Relaxed structures from a DFT study of these cases:
- solid In(C7H13N2)(Me)2 (C7H13N2 has SMILES CN=C(C)C=C(C)[N-]C); molecular crystal, hypothetical packing copied from the Al analogue
- gaseous In(C7H13N2)(Me)2 (C7H13N2 has SMILES CN=C(C)C=C(C)[N-]C); hypothetical packing copied from the Al analogue

They can include metastable forms, forms that only their symmetry keeps from distorting, and reference structures, such as a clean host or a free molecule. Many lattices were held, and may come from another functional.

The crystal (InC9H19N2), relaxed in rev-vdW-DF2 with the lattice free:
{"group": "P2_12_12", "cell": {"a": 7.563, "b": 9.33, "c": 8.111}, "sites": [["C", "2a", 0, 0, 0.3946], ["C", "4c", 0.0006, 0.7365, 0.3487], ["C", "4c", 0.0011, 0.138, 0.4666], ["C", "4c", 0.0025, 0.3129, 0.6849], ["C", "4c", 0.2494, 0.4785, 0.0472], ["H", "2a", 0, 0, 0.2602], ["H", "4c", 0.0004, 0.3155, 0.8205], ["H", "4c", 0.0032, 0.7731, 0.22], ["H", "4c", 0.115, 0.6275, 0.6412], ["H", "4c", 0.1171, 0.332, 0.366], ["H", "4c", 0.1176, 0.6681, 0.3697], ["H", "4c", 0.1216, 0.3725, 0.6447], ["H", "4c", 0.1393, 0.5219, 0.1199], ["H", "4c", 0.2244, 0.3638, 0.0245], ["H", "4c", 0.2464, 0.0337, 0.0725], ["In", "2a", 0, 0, 0.8222], ["N", "4c", 0.0034, 0.1645, 0.628]]}

A free molecule (9 C, 19 H, 1 In and 2 N atoms), relaxed in rev-vdW-DF2:
31
pbc="F F F"
H 2.742 -0.722 0.874
H 3.131 -2.299 -0.507
H 2.404 -2.127 -2.125
H 1.731 -3.295 -0.98
H 2.975 0.692 2.454
H 2.173 2.267 2.225
H 1.501 1.099 3.369
H 0.345 -1.854 -3.067
H -1.341 -1.708 -2.531
H -0.333 -3.032 -1.912
H 0.086 3.097 1.834
H -1.56 2.472 1.606
H -0.592 1.919 2.988
H -0.52 2.22 -2.27
H -2.037 1.532 -2.921
H -2.103 2.796 -1.67
H -2.603 -1.398 1.275
H -3.655 -1.28 -0.166
H -3.722 -0.016 1.085
C 1.735 -0.457 0.553
C 1.248 -1.231 -0.523
C 1.152 0.599 1.288
N 0.051 -1.095 -1.087
N -0.064 1.098 1.083
C 2.184 -2.293 -1.057
C 2.001 1.192 2.392
C -0.326 -1.964 -2.196
C -0.543 2.193 1.919
C -1.545 1.915 -2.016
C -3.053 -0.705 0.55
In -1.462 0.385 -0.466

A free molecule (9 C, 19 H, 1 In and 2 N atoms), relaxed in rev-vdW-DF2:
31
pbc="F F F"
H 2.714 -0.762 0.926
H 3.109 -2.34 -0.453
H 2.43 -2.135 -2.088
H 1.707 -3.307 -0.977
H 2.945 0.66 2.498
H 2.189 2.251 2.229
H 1.464 1.119 3.378
H -1.3 -1.658 -2.585
H -0.339 -3.008 -1.946
H 0.398 -1.837 -3.072
H 0.126 3.116 1.802
H -1.53 2.533 1.539
H -0.612 1.967 2.951
H -0.555 2.221 -2.288
H -2.069 1.514 -2.924
H -2.139 2.782 -1.676
H -2.571 -1.407 1.286
H -3.635 -1.305 -0.147
H -3.705 -0.037 1.101
C 1.72 -0.479 0.582
C 1.244 -1.241 -0.508
C 1.143 0.594 1.298
N 0.061 -1.085 -1.097
N -0.059 1.114 1.067
C 2.178 -2.312 -1.029
C 1.986 1.183 2.409
C -0.3 -1.938 -2.222
C -0.529 2.229 1.88
C -1.574 1.906 -2.024
C -3.033 -0.72 0.563
In -1.461 0.382 -0.47
